Relaxed surfaces of Hf8Si8PSe3S4 (P4mm)

Miller indices refer to the conventional cell with roughly a = 7.1 Å, c = 8.2 Å. A slab's termination, or an adsorbate's site, needn't be the most stable one. Unless it was free, the lattice is the bulk crystal's, which may come from another functional.

A (001) slab (16 Hf, 2 P, 8 S, 6 Se and 16 Si atoms), relaxed in r2SCAN with the first 16 atoms held:
48
Lattice="7.1173 0 0 0 7.1173 0 0 0 29.3355" pbc="T T F"
Hf 0 0 12.836
Hf 3.559 0 12.779
Hf 0 3.559 12.779
Hf 3.559 3.559 12.771
S 1.778 1.778 13.683
S 5.339 1.778 13.683
S 1.778 5.339 13.683
S 5.339 5.339 13.683
P 0 0 15.696
Se 3.559 0 15.653
Se 0 3.559 15.653
Se 3.559 3.559 15.652
Hf 1.743 1.743 16.634
Hf 5.375 1.743 16.634
Hf 1.743 5.375 16.634
Hf 5.375 5.375 16.634
Se 3.559 3.559 7.317
Se 3.559 0 7.351
Se 0 3.559 7.351
P 0 0 7.628
Hf 1.752 1.752 8.483
Hf 5.365 1.752 8.483
Hf 1.752 5.365 8.483
Hf 5.365 5.365 8.483
Si 1.778 0 10.641
Si 5.34 0 10.641
Si 0 1.778 10.641
Si 3.559 1.778 10.618
Si 1.778 3.559 10.618
Si 5.339 3.559 10.618
Si 0 5.34 10.641
Si 3.559 5.339 10.618
Si 1.777 0 18.797
Si 5.34 0 18.797
Si 0 1.777 18.797
Si 3.559 1.776 18.781
Si 1.776 3.559 18.781
Si 5.341 3.559 18.781
Si 0 5.34 18.797
Si 3.559 5.341 18.781
Hf 0 0 20.924
Hf 3.559 0 20.919
Hf 0 3.559 20.919
Hf 3.559 3.559 20.909
S 1.782 1.782 21.899
S 5.336 1.782 21.899
S 1.782 5.336 21.899
S 5.336 5.336 21.899

A (221) slab (40 Hf, 5 P, 20 S, 15 Se and 40 Si atoms), relaxed in r2SCAN with the first 32 atoms held:
120
Lattice="10.0654 0 0 5.0327 17.0631 0 0 0 25.8067" pbc="T T F"
Hf 5.033 3.523 10.994
Hf 7.497 12.039 11.044
Hf 12.634 12.039 11.044
Hf 10.065 3.492 11.093
Hf 2.516 7.613 12.311
Hf 7.549 7.613 12.311
Hf 10.065 16.137 12.309
Hf 5.033 16.199 12.328
S 5.033 8.478 12.577
S 10.065 8.477 12.579
S 7.548 17.009 12.578
S 12.583 17.009 12.578
Si 3.772 5.184 12.876
Si 6.293 5.184 12.876
Si 8.81 5.202 12.887
Si 11.321 5.202 12.887
Si 6.288 13.736 12.881
Si 8.805 13.715 12.88
Si 11.326 13.715 12.88
Si 13.843 13.736 12.881
Se 5.033 1.827 13.159
P 10.065 1.869 13.172
Se 7.549 10.359 13.159
Se 12.582 10.359 13.159
Hf 2.464 2.765 13.448
Hf 7.601 2.765 13.448
Hf 5.033 11.312 13.399
Hf 10.065 11.281 13.498
Hf 5.033 6.863 14.713
Hf 10.065 6.925 14.732
Hf 7.549 15.403 14.716
Hf 12.582 15.403 14.716
S 2.512 1.356 7.681
S 7.554 1.356 7.681
S 10.065 9.847 7.67
S 5.033 9.89 7.689
Hf 10.065 0.58 7.866
Hf 5.033 0.726 7.885
Hf 7.553 9.105 7.868
Hf 12.578 9.105 7.868
Si 3.789 6.687 8.045
Si 6.276 6.687 8.045
Se 10.065 3.361 8.116
Si 8.808 6.663 8.057
Si 11.323 6.663 8.057
Se 7.556 11.908 8.128
Se 12.575 11.908 8.128
Si 6.3 15.207 8.059
Si 8.807 15.237 8.074
Si 11.323 15.237 8.074
Si 13.83 15.207 8.059
P 5.033 3.417 8.242
Hf 2.566 4.2 8.648
Hf 7.5 4.2 8.648
Hf 5.033 12.697 8.709
Hf 10.065 12.782 8.655
Hf 5.033 8.433 9.978
Hf 10.065 8.36 9.964
Hf 7.549 16.905 9.968
Hf 12.581 16.905 9.968
S 5.033 0.742 10.3
S 10.065 0.744 10.288
S 7.546 9.274 10.284
S 12.585 9.274 10.284
Si 8.803 5.93 10.428
Si 11.327 5.93 10.428
Si 3.775 5.955 10.422
Si 6.291 5.955 10.422
Si 6.287 14.483 10.432
Si 8.804 14.471 10.437
Si 11.327 14.471 10.437
Si 13.844 14.483 10.432
Se 2.511 2.594 10.744
Se 7.554 2.594 10.744
Se 10.065 11.128 10.739
P 5.033 11.168 10.763
S 2.515 7.733 15.007
S 7.551 7.733 15.007
S 5.033 16.264 15.004
S 10.065 16.258 14.984
Si 3.773 4.422 15.326
Si 6.293 4.422 15.326
Si 8.813 4.436 15.331
Si 11.317 4.436 15.331
Si 6.297 12.955 15.326
Si 8.808 12.97 15.344
Si 11.322 12.97 15.344
Si 13.834 12.955 15.326
Se 2.514 1.047 15.48
Se 7.552 1.047 15.48
Se 5.033 9.587 15.474
P 10.065 9.612 15.483
Hf 10.065 1.987 15.798
Hf 5.033 1.983 15.883
Hf 7.605 10.521 15.851
Hf 12.526 10.521 15.851
Hf 2.515 6.188 17.053
Hf 7.55 6.188 17.053
Hf 5.033 14.726 17.051
Hf 10.065 14.793 17.068
S 5.033 7.017 17.414
S 10.065 7.007 17.44
S 7.544 15.556 17.41
S 12.587 15.556 17.41
Si 1.258 3.694 17.707
Si 3.781 3.72 17.71
Si 6.285 3.72 17.71
Si 8.807 3.694 17.707
Si 3.765 12.248 17.72
Si 6.3 12.248 17.72
Si 8.803 12.272 17.721
Si 11.328 12.272 17.721
Hf 10.065 9.749 17.915
Hf 2.58 1.188 18.01
Hf 7.485 1.188 18.01
Hf 5.033 9.796 17.99
P 5.033 0.446 18.205
Se 10.065 0.359 18.342
Se 7.542 8.924 18.31
Se 12.589 8.924 18.31

A (211) slab (32 Hf, 4 P, 16 S, 12 Se and 32 Si atoms), relaxed in r2SCAN with the first 36 atoms held:
96
Lattice="10.8218 0 0 -1.46 12.87 0 0 0 26.851" pbc="T T F"
Hf -0.474 11.108 11.523
Hf 5.667 4.714 11.584
Si 8.475 4.661 11.579
Si 2.334 11.092 11.574
Se 1.44 0.92 11.923
S 1.128 4.101 11.948
Se 6.122 7.355 11.923
S 5.809 10.535 11.947
Si 4.966 0.327 12.317
Si 9.663 6.751 12.324
Hf 7.757 0.261 12.36
Hf 1.659 6.665 12.381
Hf 3.374 2.526 13.036
Hf 8.055 8.921 12.975
Si 6.15 2.417 13.07
Si 0.009 8.847 13.063
S 9.608 1.866 13.432
P 3.814 5.098 13.421
S 3.467 8.3 13.43
Se 8.462 11.556 13.405
Si 7.317 4.512 13.81
Hf 10.098 4.463 13.843
Hf 3.95 10.902 13.84
Si 1.162 10.96 13.802
Hf 0.986 0.247 14.549
Si 3.794 0.194 14.544
Hf 5.667 6.641 14.488
Si 8.475 6.625 14.539
Se 1.441 2.888 14.888
S 1.128 6.068 14.912
Se 6.121 9.323 14.888
S 5.809 12.504 14.913
Hf 7.8 2.198 15.346
Si 4.982 2.284 15.289
Hf 1.616 8.664 15.325
Si 9.647 8.73 15.282
S 3.473 4.445 7.536
S 8.195 10.858 7.549
Si 7.313 0.809 7.794
Si 1.103 7.211 7.835
Hf 10.043 0.398 8.256
Hf 3.885 6.821 8.254
Hf 5.721 2.865 8.642
Si 8.48 2.717 8.671
Si 2.327 9.124 8.664
Hf -0.508 9.328 8.689
Se 6.262 5.447 8.803
Se 0.136 11.877 8.792
S 1.021 2.166 8.854
S 5.719 8.573 8.868
Si 9.627 4.797 9.308
Si 3.496 11.193 9.316
Hf 1.603 4.699 9.392
Hf 6.361 11.057 9.407
Si 6.149 0.448 9.974
Si -0.007 6.905 10.017
Hf 3.348 0.481 10.096
Hf 8.016 6.976 10.11
Se 3.769 3.127 10.419
P 8.478 9.549 10.45
S 3.452 6.281 10.57
S 8.132 12.72 10.56
Si 7.303 2.554 10.837
Si 1.171 8.978 10.835
Hf 10.115 2.509 10.92
Hf 3.973 8.932 10.923
Hf 3.312 4.47 15.932
Si 6.135 4.386 16.021
Si -0.012 10.829 16.041
Hf 7.991 10.942 16.002
P 9.974 0.678 16.301
Se 3.796 7.125 16.292
S 9.64 3.834 16.41
S 3.505 10.273 16.401
Hf 5.504 0.006 16.735
Hf -0.645 6.441 16.728
Si 2.651 0.023 16.897
Si 7.321 6.473 16.879
Hf 0.964 2.201 17.503
Si 3.821 2.176 17.545
Si 8.51 8.616 17.563
Hf 5.627 8.683 17.561
S 7.223 1.557 17.881
S 1.103 7.973 17.858
Se 1.425 4.85 18.127
Se 6.116 11.288 18.145
Hf 7.762 4.025 18.163
Si 4.964 4.257 18.177
Hf 1.682 10.417 18.189
Si -1.166 10.689 18.206
Hf 9.493 0.193 18.632
Hf 3.347 6.672 18.746
Si 6.165 6.157 19.038
Si 0.051 12.585 19.071
P 3.692 9.051 19.39
Se 9.872 2.635 19.54

A (110) slab (24 Hf, 3 P, 12 S, 9 Se and 24 Si atoms), relaxed in r2SCAN with the first 24 atoms held:
72
Lattice="8.152 0 0 0 10.0654 0 0 0 28.8938" pbc="T T F"
Hf 6.001 5.033 12.533
S 3.05 0 12.586
Hf 6.001 0 12.636
Hf 2.146 2.516 12.585
Se 5.02 2.516 12.585
S 3.05 5.033 12.583
Hf 2.146 7.549 12.585
Se 5.02 7.549 12.585
Si 0.012 1.255 13.846
Si 8.144 3.772 13.841
Si 8.144 6.293 13.841
Si 0.012 8.81 13.846
Hf 2.203 0 15.101
P 5.063 0 15.101
S 3.05 2.515 15.101
Hf 6.001 2.464 15.101
Hf 2.137 5.033 15.101
Se 5.019 5.033 15.101
S 3.05 7.55 15.101
Hf 6.001 7.601 15.101
Si 0.012 1.255 16.356
Si 8.144 3.772 16.361
Si 8.144 6.293 16.361
Si 0.012 8.81 16.356
Se 5.132 2.508 7.187
Se 5.132 7.557 7.187
S 2.985 0 7.468
S 3 5.033 7.452
Hf 5.883 0 7.748
Hf 2.298 2.513 7.834
Hf 5.814 5.033 7.81
Hf 2.298 7.553 7.834
Si 8.144 1.264 8.661
Si 0.012 3.776 8.658
Si 0.012 6.289 8.658
Si 8.144 8.802 8.661
Hf 6.019 2.566 10.033
Hf 6.019 7.499 10.033
Hf 2.107 0 10.088
Se 4.994 0 10.101
S 3.091 2.518 10.101
Hf 2.18 5.033 10.082
P 5.042 5.033 10.107
S 3.091 7.547 10.101
Si 8.133 1.264 11.288
Si 0.007 3.775 11.275
Si 0.007 6.29 11.275
Si 8.133 8.802 11.288
S 3.082 0 17.577
Hf 5.965 0 17.606
Hf 2.173 2.524 17.63
Se 5.017 2.512 17.598
S 3.066 5.033 17.617
Hf 2.173 7.542 17.63
Se 5.017 7.553 17.598
Hf 5.966 5.033 17.709
Si 8.137 1.257 18.897
Si 0.003 3.767 18.91
Si 0.003 6.298 18.91
Si 8.137 8.808 18.897
Hf 2.249 0 19.975
Hf 2.23 5.033 20.041
S 3.096 2.537 20.139
Hf 5.918 2.572 20.079
S 3.096 7.528 20.139
Hf 5.918 7.494 20.079
P 5.09 5.033 20.287
Se 4.997 0 20.398
Si 0.1 1.217 21.32
Si 8.102 3.698 21.341
Si 8.102 6.367 21.341
Si 0.1 8.848 21.32

A (201) slab (32 Hf, 4 P, 16 S, 12 Se and 32 Si atoms), relaxed in r2SCAN with the first 40 atoms held:
96
Lattice="7.1173 0 0 0 17.7898 0 0 0 27.2212" pbc="T T F"
Si 1.775 4.635 11.178
Si 5.342 4.635 11.178
Si 1.776 13.511 11.169
Si 5.341 13.511 11.169
Hf 1.743 1.955 11.909
Hf 5.375 1.955 11.909
Hf 3.559 6.59 12.031
Hf 1.743 10.821 11.976
Hf 5.375 10.821 11.976
Hf 0 15.485 12.031
Hf 3.559 15.477 12.028
Hf 0 6.642 12.054
Si 0 3.925 12.804
Si 3.559 3.905 12.797
Si 0 12.816 12.812
Si 3.559 12.798 12.803
Se 0 0.329 13.181
Se 3.559 0.328 13.181
Se 3.559 9.224 13.181
P 0 9.264 13.198
S 1.778 6.708 14.023
S 5.339 6.708 14.023
S 1.778 15.602 14.025
S 5.339 15.602 14.025
Si 1.776 3.192 14.431
Si 5.341 3.192 14.431
Si 1.775 12.106 14.439
Si 5.342 12.106 14.439
Hf 1.743 0.502 15.238
Hf 5.375 0.502 15.238
Hf 1.743 9.426 15.171
Hf 5.375 9.426 15.171
Hf 0 5.167 15.293
Hf 3.559 5.159 15.289
Hf 0 14.114 15.315
Hf 3.559 14.061 15.293
Si 0 2.497 16.074
Si 3.559 2.479 16.064
Si 0 11.396 16.066
Si 3.559 11.376 16.059
S 1.789 0.74 7.513
S 5.328 0.74 7.513
S 1.779 9.56 7.511
S 5.338 9.56 7.511
Si 1.773 5.859 7.831
Si 5.344 5.859 7.831
Si 1.802 14.803 7.825
Si 5.315 14.803 7.825
Hf 0 8.102 8.695
Hf 3.559 8.098 8.69
Hf 1.776 12.246 8.742
Hf 5.341 12.246 8.742
Hf 3.559 17.009 8.703
Hf 0 17.142 8.717
Hf 1.734 3.259 8.772
Hf 5.383 3.259 8.772
Si 3.559 5.326 9.432
Si 0 5.354 9.441
Si 0 14.281 9.415
Si 3.559 14.252 9.439
Se 3.559 1.747 9.947
Se 3.559 10.648 9.941
Se 0 10.652 9.929
P 0 1.797 9.97
S 1.781 8.12 10.719
S 5.336 8.12 10.719
S 1.782 17.021 10.72
S 5.335 17.021 10.72
Se 0 7.808 16.506
Se 3.559 7.806 16.515
P 0 16.738 16.533
Se 3.559 16.703 16.513
S 1.786 5.318 17.262
S 5.331 5.318 17.262
S 1.77 14.211 17.262
S 5.347 14.211 17.262
Si 1.773 1.765 17.818
Si 5.345 1.765 17.818
Si 1.777 10.647 17.812
Si 5.34 10.647 17.812
Hf 3.559 3.833 18.443
Hf 0 12.732 18.44
Hf 3.559 12.733 18.434
Hf 0 3.899 18.456
Hf 1.73 16.762 18.536
Hf 5.388 16.762 18.536
Hf 1.736 7.783 18.632
Hf 5.382 7.783 18.632
Si 0 1.234 19.409
Si 3.559 1.213 19.385
Si 0 10.115 19.399
Si 3.559 10.13 19.412
P 0 6.231 19.753
Se 3.559 6.252 19.93
Se 0 15.174 19.902
Se 3.559 15.154 19.86

A (210) slab (32 Hf, 4 P, 16 S, 12 Se and 32 Si atoms), relaxed in r2SCAN with the first 30 atoms held:
96
Lattice="8.152 0 0 0 15.9148 0 0 0 27.7327" pbc="T T F"
Hf 6.001 2.404 12.227
S 3.05 2.388 12.274
Si 8.144 6.363 12.277
S 3.05 10.346 12.276
Hf 6.001 10.394 12.292
Si 0.012 14.32 12.278
Si 8.144 0.794 13.069
Hf 2.146 4.774 13.071
Se 5.02 4.774 13.071
Si 8.144 8.754 13.074
Hf 2.203 12.732 13.071
P 5.063 12.732 13.071
Si 8.144 3.186 13.866
Hf 6.001 7.145 13.916
S 3.05 7.161 13.869
Si 0.012 11.144 13.865
S 3.05 15.118 13.867
Hf 6.001 15.07 13.851
Hf 2.137 1.591 14.663
Se 5.019 1.591 14.663
Si 0.012 5.572 14.667
Hf 2.146 9.549 14.663
Se 5.02 9.549 14.663
Si 0.012 13.526 14.659
Hf 6.001 11.952 15.409
S 3.05 3.98 15.459
Hf 6.001 4.028 15.475
Si 0.012 7.954 15.461
S 3.05 11.937 15.457
Si 8.144 15.912 15.46
S 3.084 4.069 7.471
Si 0.148 0.048 7.664
Hf 5.677 3.993 7.835
Se 5.23 6.555 7.976
Se 4.972 14.321 8.026
Si 7.878 2.35 8.066
Si 8.146 10.377 8.41
Hf 2.38 6.263 8.56
Hf 2.301 14.504 8.557
Si 0.031 4.764 8.957
S 3.039 8.694 9.039
Si 0.147 12.697 9.018
Hf 5.898 0.71 9.143
S 3.091 0.871 9.133
Hf 6.007 8.795 9.195
Se 4.994 11.169 9.685
Si 0.034 7.157 9.837
Hf 2.208 3.168 9.851
Si 8.114 15.108 9.898
P 4.993 3.146 9.979
Hf 2.193 11.049 9.993
Si 8.116 1.605 10.596
Hf 6.023 5.543 10.642
S 3.116 5.545 10.736
Si 0.006 9.543 10.67
S 3.105 13.514 10.739
Hf 5.947 13.494 10.654
Si 0.014 3.978 11.41
Si 0.019 11.959 11.429
Hf 2.164 0.016 11.516
Hf 2.166 7.964 11.513
Se 5.041 7.952 11.495
Se 5.015 15.886 11.507
Hf 2.201 6.323 16.228
P 5.073 6.399 16.237
Hf 2.185 14.337 16.232
Se 5.03 14.311 16.232
Si 8.118 2.385 16.316
Si 0.023 10.314 16.332
S 3.049 0.814 17.024
S 3.164 8.758 16.957
Si 0.02 12.744 17.035
Hf 5.967 0.744 17.094
Hf 6.009 8.729 17.149
Si 8.09 4.785 17.166
Hf 2.248 11.245 17.717
Se 4.9 3.2 17.778
Hf 2.078 3.2 17.936
Si 0.03 7.159 17.923
Si 0.025 15.104 17.866
Se 5.032 11.088 18.047
Hf 5.822 5.659 18.508
Hf 6.023 13.535 18.58
S 3.171 13.557 18.643
Si 8.092 1.609 18.697
S 2.989 5.535 18.701
Si 0.257 9.618 18.821
Hf 2.447 7.907 19.072
Hf 2.37 0.022 19.285
Si 0.077 11.977 19.315
Si 7.875 3.902 19.501
P 5.199 15.759 19.59
Se 5.1 7.928 19.739
Hf 5.583 2.184 19.995
Si 0.162 14.257 20.111
S 3.029 2.308 20.3
